Relaxed structures: Al0.6875Ga0.3125As/Al0.625Ga0.375As0.6875P0.3125 on AlP(001)

Each layer is strained to the substrate's lattice, and an alloy is one quasirandom cell.

Bulk Al0.6875Ga0.3125As, strained in its (001) plane (11 Al, 16 As and 5 Ga atoms), relaxed in r2SCAN+rVV10:
32
Lattice="7.7259 0 0 0 7.7259 0 0 0 11.685" pbc="T T T"
Ga 3.865 -0.001 0.725
Al 7.724 0.001 0.722
Al 3.865 3.861 0.73
Al 7.724 3.862 0.725
As 1.928 0 2.188
As 5.797 -0.001 2.19
As 1.931 3.863 2.187
As 5.796 3.864 2.189
Al 1.933 1.934 3.652
Al 5.793 1.934 3.652
Al 1.933 5.792 3.651
Al 5.793 5.793 3.652
As 0 1.931 5.114
As 3.863 1.928 5.117
As -0.001 5.796 5.112
As 3.864 5.798 5.115
Al 0.001 3.865 6.573
Ga 3.863 3.865 6.579
Al 0.001 7.724 6.577
Al 3.862 7.724 6.581
As 1.931 0.003 8.035
As 5.795 0 8.036
As 1.929 3.859 8.037
As 5.798 3.863 8.037
Al 1.932 1.928 9.494
Ga 5.792 1.93 9.496
Ga 1.933 5.796 9.492
Ga 5.792 5.797 9.494
As 0 5.794 10.95
As 0.003 1.933 10.95
As 3.859 1.935 10.954
As 3.863 5.79 10.953

Bulk Al0.625Ga0.375As0.6875P0.3125, strained in its (001) plane (10 Al, 11 As, 6 Ga and 5 P atoms), relaxed in r2SCAN+rVV10:
32
Lattice="7.7259 0 0 0 7.7259 0 0 0 11.4327" pbc="T T T"
Ga 0.009 0.002 0.704
Ga 0 3.863 0.692
Ga 3.863 3.914 0.658
Al 3.857 7.679 0.667
As 1.935 3.88 2.139
As 5.79 3.88 2.139
As 1.941 7.71 2.143
As 5.789 7.711 2.14
Al 1.937 1.927 3.574
Al 5.79 1.933 3.581
Al 1.887 5.801 3.62
Al 5.841 5.795 3.627
As 0.006 1.92 5.04
As 3.858 1.922 5.04
P 0.007 5.805 5.04
As 3.858 5.807 5.029
Ga 0.039 3.911 6.444
Al 3.819 3.872 6.466
Al 0.002 7.676 6.484
Al 3.862 7.72 6.51
P 1.928 3.879 7.861
As 5.794 3.872 7.862
P 1.929 7.71 7.865
P 5.797 7.707 7.864
Al 1.926 1.933 9.208
Al 5.799 1.886 9.249
Ga 1.968 5.793 9.256
Ga 5.756 5.829 9.291
As 0.01 1.926 10.683
As 3.852 1.926 10.683
As 0.007 5.801 10.687
P 3.854 5.802 10.677

A superlattice of the two layers (33 Al, 42 As, 15 Ga and 6 P atoms), relaxed in r2SCAN:
96
Lattice="7.7259 0 0 0 7.7259 0 0 0 34.6807" pbc="T T T"
Al 7.725 3.898 0.728
Al 0 7.691 0.722
Al 3.865 3.864 0.777
Ga 3.864 7.722 0.769
As 1.918 3.869 2.208
As 5.808 3.868 2.21
As 1.916 7.721 2.207
As 5.811 7.721 2.208
Al 1.923 1.933 3.66
Al 5.803 1.933 3.662
Al 1.93 5.793 3.671
Al 5.795 5.794 3.671
As 0.001 1.93 5.13
As 3.863 1.928 5.114
As 3.864 5.799 5.127
As 7.725 5.797 5.13
Al 0.001 0 6.588
Al 3.862 0.002 6.584
Al 0.002 3.865 6.582
Ga 3.864 3.862 6.583
As 1.933 0.005 8.039
As 5.792 0.002 8.04
As 1.93 3.858 8.041
As 5.798 3.863 8.041
Al 1.933 1.929 9.497
Ga 5.79 1.931 9.499
Ga 1.934 5.796 9.493
Ga 5.791 5.797 9.495
As 0.003 1.933 10.95
As 3.858 1.936 10.955
As 0 5.795 10.951
As 3.862 5.79 10.954
Ga 3.864 0 12.408
Al 7.724 0.003 12.405
Al 3.865 3.862 12.413
Al 7.725 3.862 12.406
As 1.928 0.004 13.869
As 5.798 0.003 13.87
As 1.931 3.861 13.866
As 5.796 3.863 13.867
Al 1.94 1.935 15.332
Al 5.786 1.936 15.331
Al 1.931 5.793 15.323
Al 5.794 5.793 15.323
As 3.864 1.932 16.802
As 7.725 1.933 16.776
As 3.864 5.8 16.779
As 7.725 5.795 16.778
Ga 7.722 0.003 18.233
Ga 0 3.862 18.235
Al 3.868 7.717 18.247
Ga 3.863 3.879 18.25
As 1.921 3.873 19.701
As 5.804 3.873 19.703
As 1.926 7.717 19.685
As 5.801 7.717 19.704
Al 1.925 1.923 21.13
Al 5.801 1.933 21.145
Al 1.884 5.805 21.163
Al 5.843 5.795 21.178
As 0.007 1.919 22.605
As 3.855 1.92 22.585
P 0.009 5.807 22.589
As 3.856 5.807 22.571
Ga 0.04 3.915 23.992
Al 3.818 3.871 24.007
Al 0.003 7.673 24.035
Al 3.861 7.719 24.052
P 1.931 3.878 25.403
As 5.792 3.871 25.404
P 1.932 7.709 25.407
P 5.795 7.707 25.406
Al 1.928 1.931 26.745
Al 5.799 1.885 26.788
Ga 1.969 5.792 26.794
Ga 5.757 5.829 26.83
As 0.012 1.923 28.219
As 3.851 1.924 28.219
As 0.009 5.801 28.223
P 3.853 5.804 28.212
Ga 3.863 3.916 29.619
Al 3.853 7.677 29.634
Ga 0.014 0 29.676
Ga 0 3.861 29.657
As 1.938 3.881 31.1
As 5.787 3.881 31.098
As 1.945 7.706 31.12
As 5.786 7.706 31.097
Al 1.942 1.933 32.535
Al 5.785 1.928 32.527
Al 1.887 5.791 32.592
Al 5.84 5.796 32.584
As 3.866 1.937 33.999
As 7.724 1.934 33.977
As 3.866 5.787 33.997
P 7.724 5.792 34.001
